Relaxed structures from a DFT study of the etch step CHF3(g) → CHF2 (on 1 Si) + F (on 1 Si) (CHF3 breaking its C-F bond) on bare NiSi(010), in the setting Pnma, whose b is the shortest axis

They can include metastable forms and reference structures, such as a clean host or a free molecule. Learned potentials proposed many of the starting structures, and made any amorphous part.

A slab (CF3HNi40Si40), relaxed in r2SCAN+rVV10 with the first 32 atoms held:
85
Lattice="10.1792 0 0 0 11.0949 0 0 0 25" pbc="T T F"
Si 4.181 0.468 6
Si 9.271 0.468 6
Si 1.636 2.305 6
Si 6.726 2.305 6
Ni 5.048 3.819 6
Ni 10.138 3.819 6
Ni 2.503 4.502 6
Ni 7.593 4.502 6
Si 4.181 6.016 6
Si 9.271 6.016 6
Si 1.636 7.853 6
Si 6.726 7.853 6
Ni 5.048 9.367 6
Ni 10.138 9.367 6
Ni 2.503 10.049 6
Ni 7.593 10.049 6
Ni 2.586 1.045 7.674
Ni 7.676 1.045 7.674
Ni 0.041 1.728 7.674
Ni 5.131 1.728 7.674
Si 3.453 3.242 7.674
Si 8.543 3.242 7.674
Si 0.908 5.079 7.674
Si 5.998 5.079 7.674
Ni 2.586 6.593 7.674
Ni 7.676 6.593 7.674
Ni 0.041 7.276 7.674
Ni 5.131 7.276 7.674
Si 3.453 8.79 7.674
Si 8.543 8.79 7.674
Si 0.908 10.626 7.674
Si 5.998 10.626 7.674
Si 4.181 5.847 9.191
Si 9.269 5.846 9.192
Si 1.634 8.023 9.192
Si 6.722 8.022 9.193
Ni 2.471 4.402 9.348
Si 4.16 0.572 9.423
Si 9.258 0.573 9.427
Si 1.62 2.2 9.427
Si 6.71 2.203 9.423
Ni 5.028 3.721 9.369
Ni 10.118 3.721 9.366
Ni 7.561 4.401 9.357
Ni 5.013 9.47 9.363
Ni 10.108 9.47 9.362
Ni 2.482 10.148 9.368
Ni 7.576 10.148 9.361
Ni 2.58 6.605 10.613
Ni 7.67 6.607 10.623
Ni 0.035 7.259 10.62
Ni 5.12 7.264 10.622
Si 0.881 5.154 10.906
Si 5.965 5.162 10.907
Si 3.406 8.711 10.919
Si 8.51 8.71 10.904
Ni 7.632 1.104 11.248
Ni 5.084 1.675 11.244
Si 3.483 3.327 11.164
Si 8.583 3.319 11.166
Si 0.965 10.538 11.184
Si 6.051 10.549 11.16
Ni 2.539 1.109 11.263
Ni -0.001 1.67 11.257
Ni 7.552 4.944 12.512
Ni 2.462 4.96 12.521
Ni 5.014 8.927 12.503
Ni 10.094 8.917 12.509
Si 1.587 2.784 12.629
Si 6.67 2.775 12.609
Ni 4.967 4.199 12.604
Ni 10.059 4.203 12.609
Si 4.267 6.426 12.582
Si 9.348 6.424 12.58
Si 1.701 7.412 12.573
Si 6.805 7.439 12.582
Ni 7.515 9.661 12.612
Si 4.131 11.082 12.578
Si 9.213 11.091 12.607
Ni 2.427 9.638 12.656
H 1.15 0.744 14.846
F 1.944 10.029 15.208
C 1.677 0.191 15.63
F 2.839 0.778 15.927
F 0.942 0.105 16.737

A slab (CF3HNi40Si40), relaxed in r2SCAN+rVV10 with the first 32 atoms held:
85
Lattice="10.1792 0 0 0 11.0949 0 0 0 25" pbc="T T F"
Si 4.181 0.468 6
Si 9.271 0.468 6
Si 1.636 2.305 6
Si 6.726 2.305 6
Ni 5.048 3.819 6
Ni 10.138 3.819 6
Ni 2.503 4.502 6
Ni 7.593 4.502 6
Si 4.181 6.016 6
Si 9.271 6.016 6
Si 1.636 7.853 6
Si 6.726 7.853 6
Ni 5.048 9.367 6
Ni 10.138 9.367 6
Ni 2.503 10.049 6
Ni 7.593 10.049 6
Ni 2.586 1.045 7.674
Ni 7.676 1.045 7.674
Ni 0.041 1.728 7.674
Ni 5.131 1.728 7.674
Si 3.453 3.242 7.674
Si 8.543 3.242 7.674
Si 0.908 5.079 7.674
Si 5.998 5.079 7.674
Ni 2.586 6.593 7.674
Ni 7.676 6.593 7.674
Ni 0.041 7.276 7.674
Ni 5.131 7.276 7.674
Si 3.453 8.79 7.674
Si 8.543 8.79 7.674
Si 0.908 10.626 7.674
Si 5.998 10.626 7.674
Si 4.177 5.85 9.194
Si 9.27 5.847 9.193
Si 1.636 8.019 9.194
Si 6.724 8.022 9.192
Si 4.164 0.569 9.421
Si 9.256 0.571 9.425
Si 1.617 2.201 9.424
Si 6.711 2.201 9.424
Ni 5.03 3.721 9.366
Ni 10.118 3.721 9.365
Ni 2.469 4.4 9.36
Ni 7.564 4.398 9.366
Ni 5.015 9.466 9.354
Ni 10.106 9.466 9.353
Ni 2.483 10.146 9.367
Ni 7.573 10.148 9.369
Ni 2.576 6.605 10.628
Ni 7.67 6.61 10.62
Ni 0.036 7.263 10.623
Ni 5.124 7.265 10.625
Si 0.866 5.155 10.919
Si 5.962 5.165 10.902
Si 3.42 8.71 10.908
Si 8.513 8.712 10.907
Ni 2.54 1.098 11.249
Si 3.496 3.318 11.159
Si 8.607 3.325 11.178
Si 0.944 10.542 11.165
Si 6.033 10.546 11.165
Ni 7.631 1.101 11.253
Ni 5.082 1.665 11.251
Ni 10.177 1.663 11.258
Ni 2.466 4.939 12.509
Ni 7.553 4.945 12.499
Ni 5.006 8.922 12.517
Ni 10.096 8.919 12.52
Si 1.588 2.777 12.595
Si 6.663 2.782 12.573
Ni 4.967 4.206 12.606
Si 4.258 6.428 12.583
Si 9.34 6.442 12.579
Si 1.717 7.442 12.587
Si 6.805 7.446 12.579
Ni 2.423 9.666 12.61
Ni 7.512 9.668 12.608
Si 4.125 11.091 12.619
Si 9.216 11.091 12.617
Ni 10.064 4.22 12.651
F 9.792 3.805 15.328
H 7.829 4.224 15.387
F 8.265 2.266 15.47
C 8.561 3.53 15.808
F 8.61 3.612 17.137

A slab (CF3HNi40Si40), relaxed in r2SCAN+rVV10 with the first 32 atoms held:
85
Lattice="10.1792 0 0 0 11.0949 0 0 0 25" pbc="T T F"
Si 4.181 0.468 6
Si 9.271 0.468 6
Si 1.636 2.305 6
Si 6.726 2.305 6
Ni 5.048 3.819 6
Ni 10.138 3.819 6
Ni 2.503 4.502 6
Ni 7.593 4.502 6
Si 4.181 6.016 6
Si 9.271 6.016 6
Si 1.636 7.853 6
Si 6.726 7.853 6
Ni 5.048 9.367 6
Ni 10.138 9.367 6
Ni 2.503 10.049 6
Ni 7.593 10.049 6
Ni 2.586 1.045 7.674
Ni 7.676 1.045 7.674
Ni 0.041 1.728 7.674
Ni 5.131 1.728 7.674
Si 3.453 3.242 7.674
Si 8.543 3.242 7.674
Si 0.908 5.079 7.674
Si 5.998 5.079 7.674
Ni 2.586 6.593 7.674
Ni 7.676 6.593 7.674
Ni 0.041 7.276 7.674
Ni 5.131 7.276 7.674
Si 3.453 8.79 7.674
Si 8.543 8.79 7.674
Si 0.908 10.626 7.674
Si 5.998 10.626 7.674
Si 4.18 5.85 9.195
Si 9.268 5.851 9.196
Si 1.635 8.019 9.194
Si 6.726 8.019 9.194
Si 4.164 0.569 9.424
Si 9.256 0.569 9.423
Si 1.622 2.201 9.426
Si 6.707 2.203 9.422
Ni 5.028 3.723 9.367
Ni 10.121 3.722 9.362
Ni 2.474 4.401 9.36
Ni 7.56 4.401 9.363
Ni 5.016 9.465 9.35
Ni 10.106 9.465 9.355
Ni 2.483 10.146 9.367
Ni 7.574 10.146 9.368
Ni 2.58 6.608 10.627
Ni 7.666 6.606 10.63
Ni 0.036 7.262 10.631
Ni 5.126 7.265 10.627
Si 0.875 5.158 10.907
Si 5.954 5.158 10.917
Si 3.424 8.715 10.909
Si 8.511 8.709 10.909
Ni 7.63 1.096 11.245
Si 3.501 3.324 11.172
Si 8.596 3.316 11.156
Si 0.946 10.548 11.165
Si 6.028 10.544 11.161
Ni 2.542 1.103 11.258
Ni -0.001 1.667 11.252
Ni 5.083 1.666 11.253
Ni 2.459 4.942 12.509
Ni 7.556 4.934 12.503
Ni 5.006 8.924 12.522
Ni 10.096 8.928 12.516
Si 4.129 0.002 12.627
Si 9.216 0.001 12.616
Si 1.583 2.774 12.611
Si 6.676 2.778 12.573
Ni 4.969 4.211 12.638
Ni 10.06 4.198 12.613
Si 4.246 6.439 12.575
Si 9.351 6.419 12.585
Si 6.808 7.449 12.585
Si 1.715 7.451 12.583
Ni 2.424 9.673 12.609
Ni 7.512 9.674 12.604
F 4.631 3.882 15.291
H 6.256 5.056 15.401
C 5.736 4.278 15.964
F 6.515 3.206 16.133
F 5.349 4.717 17.161
